Relaxed structures from a DFT study of the reaction O-H* + O-AlMe2* → (O)2AlMe* + CH4 (later ligand exchange; following O-H* + AlMe3 → O-AlMe2* + CH4; the grafted Al is bonded to one O and one OH of the surface) on amorphous InGaZnO4 with 6.9 OH per nm²

They can include metastable forms and reference structures, such as a clean host or a free molecule. Learned potentials proposed many of the starting structures, and made any amorphous part.

A slab (AlC2Ga12H19In12O55Zn12), relaxed in r2SCAN+rVV10 with the first 49 atoms held:
113
Lattice="10.829 0 0 0.3179 10.7511 0 0 0 30" pbc="T T F"
H 6.159 1.301 6.038
H 9.985 6.903 6
O 6.706 1.677 6.732
H 1.831 8.44 6.737
O 10.09 6.826 6.95
O 8.868 9.608 7.05
H 6.772 5.285 7.134
O 2.513 8.651 7.381
H 3.297 10.146 7.561
Zn 3.717 7.121 7.902
Zn 6.086 3.032 8.03
O 6.423 4.947 7.963
O 2.601 5.678 8.016
In 7.698 0.346 8.124
Zn 0.766 6.134 8.088
Ga 9.493 8.29 8.071
O 3.888 10.652 8.162
O 5.386 7.717 8.442
O 4.489 2.702 9.114
O 0.259 7.92 9.051
O 1.716 3.176 9.243
Zn 1.709 9.127 9.236
Ga 4.83 9.322 9.173
O 7.258 2.042 9.269
In 2.622 1.39 9.402
H 9.552 5.044 9.396
O 10.501 5.272 9.447
O 6.345 10.305 9.376
O 8.415 7.617 9.45
In 3.377 4.463 9.578
In 6.727 6.307 9.645
O 9.246 10.389 9.787
O 0.994 0.127 9.881
O 3.435 8.629 10.243
In 5.629 1.426 10.6
O 8.09 4.944 10.619
O 4.987 5.459 10.582
Ga 10.218 0.599 10.681
O 9.913 2.411 10.734
Zn 8.079 2.971 10.749
In 10.23 7.105 10.838
In 7.68 9.351 10.783
In 0.573 3.853 10.89
O 3.678 0.929 11.12
O 2.184 5.177 11.183
Zn 4.381 7.154 11.381
O 6.287 7.765 11.385
O 6.467 2.804 11.964
Zn 2.419 8.977 11.968
O 0.547 8.52 11.885
O 6.556 0.07 11.98
O 10.421 5.548 12.205
O 1.526 2.334 12.285
Zn 5.691 4.576 12.273
Ga 8.698 4.989 12.439
O 9.987 0.35 12.533
O 8.74 8.313 12.467
Ga 2.937 1.223 12.826
O 3.277 7.362 12.889
Ga 7.081 7.539 13.074
Ga 10.236 9.344 13.083
O 8.932 3.31 13.159
O 7.181 5.718 13.195
In 2.287 5.457 13.278
O 2.953 10.185 13.327
In 6.495 1.27 13.61
In 10.742 2.153 13.618
O 4.244 4.653 13.582
O 4.391 1.72 13.9
O 5.96 8.451 14.177
Zn 4.064 8.608 14.174
O 1.006 4.088 14.527
Ga 4.75 3.358 14.76
O 1.285 6.622 14.816
O 10.703 9.571 14.844
O 1.41 1.277 14.912
O 6.58 2.991 14.926
Ga 8.351 3.437 14.954
Zn 1.783 10.153 14.995
O 7.339 0.009 15.059
H 1.812 7.277 15.316
O 9.55 2.134 15.442
O 9.098 5.057 15.353
Ga 6.83 9.221 15.627
Ga 10.973 5.388 15.716
O 2.879 8.726 15.742
Zn 9.093 0.354 15.81
O 8.175 7.995 15.827
In 1.833 2.828 16.129
O 3.835 3.48 16.317
Zn 10.13 8.466 16.346
H 3.49 8.948 16.465
Ga 8.431 6.324 16.562
O 5.484 9.366 16.84
O 10.247 6.685 16.954
H 6.071 1.272 17.056
O 0.672 4.236 17.162
H 5.536 10.193 17.332
O 9.983 10.127 17.372
O 7.155 5.522 17.52
H 6.456 6.12 17.801
O 2.66 1.862 17.897
C 5.847 1.743 18.02
Al 4.225 2.861 17.98
H 0.902 4.662 17.992
H 9.426 10.146 18.154
H 6.71 2.376 18.254
H 2.125 1.636 18.659
H 5.811 0.966 18.794
H 3.223 4.982 19.11
C 4.012 4.258 19.346
H 4.938 4.83 19.467
H 3.779 3.848 20.335

A slab (AlCGa12H15In12O55Zn12), relaxed in r2SCAN+rVV10 with the first 49 atoms held:
108
Lattice="10.829 0 0 0.3179 10.7511 0 0 0 30" pbc="T T F"
H 6.159 1.301 6.038
H 9.985 6.903 6
O 6.706 1.677 6.732
H 1.831 8.44 6.737
O 10.09 6.826 6.95
O 8.868 9.608 7.05
H 6.772 5.285 7.134
O 2.513 8.651 7.381
H 3.297 10.146 7.561
Zn 3.717 7.121 7.902
Zn 6.086 3.032 8.03
O 6.423 4.947 7.963
O 2.601 5.678 8.016
In 7.698 0.346 8.124
Zn 0.766 6.134 8.088
Ga 9.493 8.29 8.071
O 3.888 10.652 8.162
O 5.386 7.717 8.442
O 4.489 2.702 9.114
O 0.259 7.92 9.051
O 1.716 3.176 9.243
Zn 1.709 9.127 9.236
Ga 4.83 9.322 9.173
O 7.258 2.042 9.269
In 2.622 1.39 9.402
H 9.552 5.044 9.396
O 10.501 5.272 9.447
O 6.345 10.305 9.376
O 8.415 7.617 9.45
In 3.377 4.463 9.578
In 6.727 6.307 9.645
O 9.246 10.389 9.787
O 0.994 0.127 9.881
O 3.435 8.629 10.243
In 5.629 1.426 10.6
O 8.09 4.944 10.619
O 4.987 5.459 10.582
Ga 10.218 0.599 10.681
O 9.913 2.411 10.734
Zn 8.079 2.971 10.749
In 10.23 7.105 10.838
In 7.68 9.351 10.783
In 0.573 3.853 10.89
O 3.678 0.929 11.12
O 2.184 5.177 11.183
Zn 4.381 7.154 11.381
O 6.287 7.765 11.385
O 6.467 2.804 11.964
Zn 2.419 8.977 11.968
O 0.539 8.527 11.891
O 6.564 0.065 11.96
O 10.412 5.541 12.205
O 1.536 2.356 12.263
Zn 5.67 4.57 12.311
Ga 8.683 4.998 12.443
O 9.985 0.36 12.536
O 8.73 8.306 12.483
Ga 2.933 1.217 12.815
O 3.311 7.362 12.912
Ga 7.055 7.561 13.083
Ga 10.216 9.353 13.089
O 8.917 3.32 13.184
O 7.166 5.733 13.198
In 2.315 5.449 13.292
O 2.975 10.171 13.314
In 6.597 1.28 13.575
In 10.743 2.203 13.595
O 4.473 1.692 13.744
O 4.26 4.628 13.699
Zn 4.106 8.666 14.175
O 6.007 8.447 14.275
O 1.065 4.072 14.569
O 1.388 1.246 14.8
Ga 4.77 3.234 14.757
O 1.306 6.617 14.819
O 10.691 9.531 14.854
O 7.857 10.74 14.92
O 6.619 2.955 14.954
Ga 8.37 3.483 14.998
Zn 1.767 10.12 14.955
O 9.111 5.136 15.33
H 1.818 7.278 15.322
O 9.619 2.222 15.493
Ga 0.173 5.393 15.729
Ga 6.746 9.467 15.674
Zn 9.223 0.397 15.759
O 2.899 8.749 15.756
In 1.854 2.681 16.15
O 3.96 2.703 16.298
O 8.003 8.204 16.278
O 5.278 10.345 16.334
H 3.509 9.147 16.4
Zn 10.066 8.549 16.451
Ga 8.41 6.406 16.57
O 10.236 6.724 16.932
Al 4.405 1.085 17.126
O 0.925 4.28 17.142
O 7.248 5.363 17.443
O 10.187 10.261 17.378
O 2.595 1.017 17.48
H 2.078 0.353 17.94
H 6.542 5.831 17.894
H 0.675 4.405 18.061
H 9.651 10.357 18.169
H 6.554 1.841 18.253
C 5.577 1.52 18.632
H 5.198 2.343 19.243
H 5.752 0.664 19.292

A slab (AlCGa12H15In12O55Zn12), relaxed in r2SCAN+rVV10 with the first 49 atoms held:
108
Lattice="10.829 0 0 0.3179 10.7511 0 0 0 30" pbc="T T F"
H 6.159 1.301 6.038
H 9.985 6.903 6
O 6.706 1.677 6.732
H 1.831 8.44 6.737
O 10.09 6.826 6.95
O 8.868 9.608 7.05
H 6.772 5.285 7.134
O 2.513 8.651 7.381
H 3.297 10.146 7.561
Zn 3.717 7.121 7.902
Zn 6.086 3.032 8.03
O 6.423 4.947 7.963
O 2.601 5.678 8.016
In 7.698 0.346 8.124
Zn 0.766 6.134 8.088
Ga 9.493 8.29 8.071
O 3.888 10.652 8.162
O 5.386 7.717 8.442
O 4.489 2.702 9.114
O 0.259 7.92 9.051
O 1.716 3.176 9.243
Zn 1.709 9.127 9.236
Ga 4.83 9.322 9.173
O 7.258 2.042 9.269
In 2.622 1.39 9.402
H 9.552 5.044 9.396
O 10.501 5.272 9.447
O 6.345 10.305 9.376
O 8.415 7.617 9.45
In 3.377 4.463 9.578
In 6.727 6.307 9.645
O 9.246 10.389 9.787
O 0.994 0.127 9.881
O 3.435 8.629 10.243
In 5.629 1.426 10.6
O 8.09 4.944 10.619
O 4.987 5.459 10.582
Ga 10.218 0.599 10.681
O 9.913 2.411 10.734
Zn 8.079 2.971 10.749
In 10.23 7.105 10.838
In 7.68 9.351 10.783
In 0.573 3.853 10.89
O 3.678 0.929 11.12
O 2.184 5.177 11.183
Zn 4.381 7.154 11.381
O 6.287 7.765 11.385
O 6.467 2.804 11.964
Zn 2.419 8.977 11.968
O 0.541 8.527 11.887
O 6.567 0.067 11.958
O 10.414 5.545 12.208
O 1.541 2.36 12.262
Zn 5.667 4.571 12.308
Ga 8.682 5.006 12.433
O 9.988 0.361 12.536
O 8.732 8.305 12.479
Ga 2.932 1.213 12.817
O 3.305 7.359 12.912
Ga 7.057 7.562 13.087
Ga 10.218 9.353 13.084
O 8.93 3.333 13.176
O 7.169 5.733 13.201
In 2.3 5.452 13.294
O 2.98 10.168 13.314
In 6.586 1.271 13.58
In 10.754 2.199 13.597
O 4.473 1.693 13.744
O 4.249 4.626 13.69
Zn 4.105 8.658 14.182
O 6.004 8.452 14.268
O 1.037 4.065 14.578
Ga 4.765 3.239 14.749
O 1.413 1.25 14.796
O 1.291 6.602 14.83
O 10.704 9.531 14.845
O 7.855 10.738 14.916
O 6.616 2.957 14.968
Ga 8.377 3.462 14.973
Zn 1.776 10.124 14.957
H 1.803 7.269 15.325
O 9.072 5.099 15.425
O 9.617 2.198 15.475
Ga 6.754 9.453 15.674
Zn 9.224 0.375 15.752
Ga 10.983 5.381 15.753
O 2.885 8.733 15.752
In 1.864 2.682 16.155
O 8.038 8.199 16.221
O 3.968 2.707 16.296
O 5.293 10.347 16.329
Zn 10.083 8.536 16.431
H 3.484 9.098 16.423
Ga 8.397 6.42 16.639
O 10.243 6.721 16.95
Al 4.419 1.085 17.116
O 0.881 4.239 17.157
O 10.197 10.248 17.37
O 2.613 1.017 17.483
O 7.097 5.741 17.657
H 7.169 4.797 17.823
H 2.1 0.351 17.943
H 0.884 4.507 18.08
H 6.608 1.768 18.201
H 9.661 10.329 18.163
C 5.611 1.546 18.602
H 5.285 2.429 19.156
H 5.738 0.729 19.319

A slab (AlCGa12H15In12O55Zn12), relaxed in r2SCAN+rVV10 with the first 49 atoms held:
108
Lattice="10.829 0 0 0.3179 10.7511 0 0 0 30" pbc="T T F"
H 6.159 1.301 6.038
H 9.985 6.903 6
O 6.706 1.677 6.732
H 1.832 8.44 6.737
O 10.09 6.826 6.95
O 8.868 9.608 7.05
H 6.772 5.285 7.134
O 2.513 8.651 7.381
H 3.297 10.146 7.561
Zn 3.717 7.121 7.902
Zn 6.086 3.032 8.03
O 6.423 4.947 7.963
O 2.601 5.678 8.016
In 7.698 0.346 8.124
Zn 0.766 6.134 8.088
Ga 9.493 8.29 8.071
O 3.888 10.652 8.162
O 5.386 7.717 8.442
O 4.489 2.702 9.114
O 0.259 7.92 9.051
O 1.716 3.176 9.243
Zn 1.709 9.127 9.236
Ga 4.83 9.322 9.173
O 7.258 2.042 9.269
In 2.622 1.39 9.402
H 9.552 5.044 9.396
O 10.501 5.272 9.447
O 8.415 7.617 9.45
O 6.345 10.305 9.376
In 3.377 4.463 9.578
In 6.727 6.307 9.645
O 9.246 10.39 9.787
O 0.994 0.127 9.881
O 3.435 8.628 10.243
In 5.629 1.426 10.6
O 8.09 4.944 10.619
O 4.987 5.459 10.582
Ga 10.218 0.599 10.681
O 9.913 2.411 10.734
Zn 8.079 2.971 10.749
In 10.23 7.105 10.838
In 7.68 9.351 10.783
In 0.573 3.853 10.89
O 3.678 0.929 11.12
O 2.184 5.177 11.183
Zn 4.381 7.154 11.381
O 6.286 7.765 11.385
O 6.467 2.804 11.964
Zn 2.419 8.978 11.968
O 0.54 8.527 11.891
O 6.563 0.064 11.961
O 10.411 5.542 12.204
O 1.537 2.357 12.261
Zn 5.669 4.569 12.314
Ga 8.681 5 12.441
O 9.979 0.361 12.536
O 8.731 8.307 12.484
Ga 2.934 1.216 12.815
O 3.312 7.36 12.913
Ga 7.056 7.564 13.085
Ga 10.217 9.354 13.089
O 8.916 3.324 13.186
O 7.165 5.735 13.199
In 2.314 5.447 13.293
O 2.977 10.17 13.314
In 6.598 1.279 13.575
In 10.742 2.2 13.59
O 4.475 1.688 13.747
O 4.259 4.625 13.706
Zn 4.107 8.657 14.177
O 6.009 8.447 14.28
O 1.06 4.074 14.569
O 1.393 1.249 14.789
Ga 4.77 3.229 14.761
O 1.302 6.619 14.817
O 10.697 9.532 14.853
O 7.861 10.74 14.919
O 6.619 2.951 14.96
Ga 8.372 3.48 14.999
Zn 1.774 10.124 14.957
O 9.106 5.13 15.35
H 1.815 7.28 15.318
O 9.624 2.22 15.49
Ga 0.172 5.395 15.732
Ga 6.751 9.469 15.678
Zn 9.226 0.396 15.759
O 2.9 8.747 15.755
In 1.852 2.682 16.144
O 3.957 2.695 16.301
O 8.01 8.207 16.279
Zn 10.072 8.549 16.444
H 3.502 9.14 16.409
O 5.292 10.35 16.351
Ga 8.412 6.409 16.582
O 10.241 6.727 16.936
Al 4.389 1.078 17.138
O 0.922 4.278 17.142
O 10.196 10.261 17.378
O 2.574 0.997 17.457
O 7.243 5.395 17.478
H 6.552 5.886 17.928
H 2.056 0.362 17.955
H 0.701 4.421 18.066
H 9.659 10.352 18.168
H 6.5 1.799 18.365
C 5.495 1.512 18.694
H 5.102 2.358 19.264
H 5.606 0.667 19.381

A slab (AlCGa12H15In12O55Zn12), relaxed in r2SCAN+rVV10 with the first 49 atoms held:
108
Lattice="10.829 0 0 0.3179 10.7511 0 0 0 30" pbc="T T F"
H 6.159 1.301 6.038
H 9.985 6.903 6
O 6.706 1.677 6.732
H 1.831 8.44 6.737
O 10.09 6.826 6.95
O 8.868 9.608 7.05
H 6.772 5.285 7.134
O 2.513 8.651 7.381
H 3.297 10.146 7.561
Zn 3.717 7.121 7.902
Zn 6.086 3.032 8.03
O 6.423 4.947 7.963
O 2.601 5.678 8.016
In 7.698 0.346 8.124
Zn 0.766 6.134 8.088
Ga 9.493 8.29 8.071
O 3.888 10.652 8.162
O 5.386 7.717 8.442
O 4.489 2.702 9.114
O 0.259 7.92 9.051
O 1.716 3.176 9.243
Zn 1.709 9.127 9.236
Ga 4.83 9.322 9.173
O 7.258 2.042 9.269
In 2.622 1.39 9.402
H 9.552 5.044 9.396
O 10.501 5.272 9.447
O 6.345 10.305 9.376
O 8.415 7.617 9.45
In 3.377 4.463 9.578
In 6.727 6.307 9.645
O 9.246 10.389 9.787
O 0.994 0.127 9.881
O 3.435 8.629 10.243
In 5.629 1.426 10.6
O 8.09 4.944 10.619
O 4.987 5.459 10.582
Ga 10.218 0.599 10.681
O 9.913 2.411 10.734
Zn 8.079 2.971 10.749
In 10.23 7.105 10.838
In 7.68 9.351 10.783
In 0.573 3.853 10.89
O 3.678 0.929 11.12
O 2.184 5.177 11.183
Zn 4.381 7.154 11.381
O 6.287 7.765 11.385
O 6.467 2.804 11.964
Zn 2.419 8.977 11.968
O 0.569 8.51 11.878
O 6.572 0.07 11.973
O 1.55 2.352 12.127
O 10.379 5.561 12.201
Zn 5.711 4.571 12.271
Ga 8.68 4.967 12.439
O 8.77 8.334 12.429
O 9.965 0.373 12.52
Ga 2.905 1.201 12.865
O 3.262 7.302 12.912
Ga 10.268 9.368 13.045
Ga 7.139 7.538 13.078
O 8.896 3.309 13.236
O 7.201 5.718 13.229
In 2.394 5.359 13.294
O 3.056 10.106 13.328
In 10.769 2.222 13.472
In 6.513 1.239 13.608
O 4.317 4.549 13.603
O 4.433 1.628 13.918
Zn 4.135 8.592 14.126
O 6.03 8.472 14.189
O 0.859 4.2 14.32
O 1.63 1.35 14.484
Ga 4.709 3.234 14.811
O 10.861 9.611 14.769
O 6.577 2.881 15.037
Ga 8.368 3.283 15.039
O 7.781 10.747 15.04
Zn 1.937 10.234 15.122
O 9.755 2.073 15.436
O 8.418 7.878 15.437
O 2.336 6.041 15.495
H 2.535 7.003 15.637
Ga 7.069 9.141 15.57
Zn 9.256 0.275 15.718
O 2.996 8.646 15.734
O 9.08 4.777 15.764
Ga 0.176 5.089 15.804
Zn 10.35 8.399 16.15
In 1.639 2.374 16.229
O 3.561 3.439 16.227
Ga 8.57 6.377 16.532
H 3.486 8.802 16.552
O 10.479 6.63 16.698
Al 2.828 4.947 16.875
O 1.553 0.456 17.019
O 1.187 4.175 17.116
O 6.097 9.039 17.099
O 10.042 9.976 17.306
H 0.772 0.206 17.534
H 6.073 9.854 17.606
O 7.345 6.286 17.812
H 4.518 6.556 17.886
H 6.844 7.113 17.851
H 9.433 9.896 18.044
C 3.7 5.948 18.284
H 2.994 6.626 18.772
H 4.134 5.312 19.059
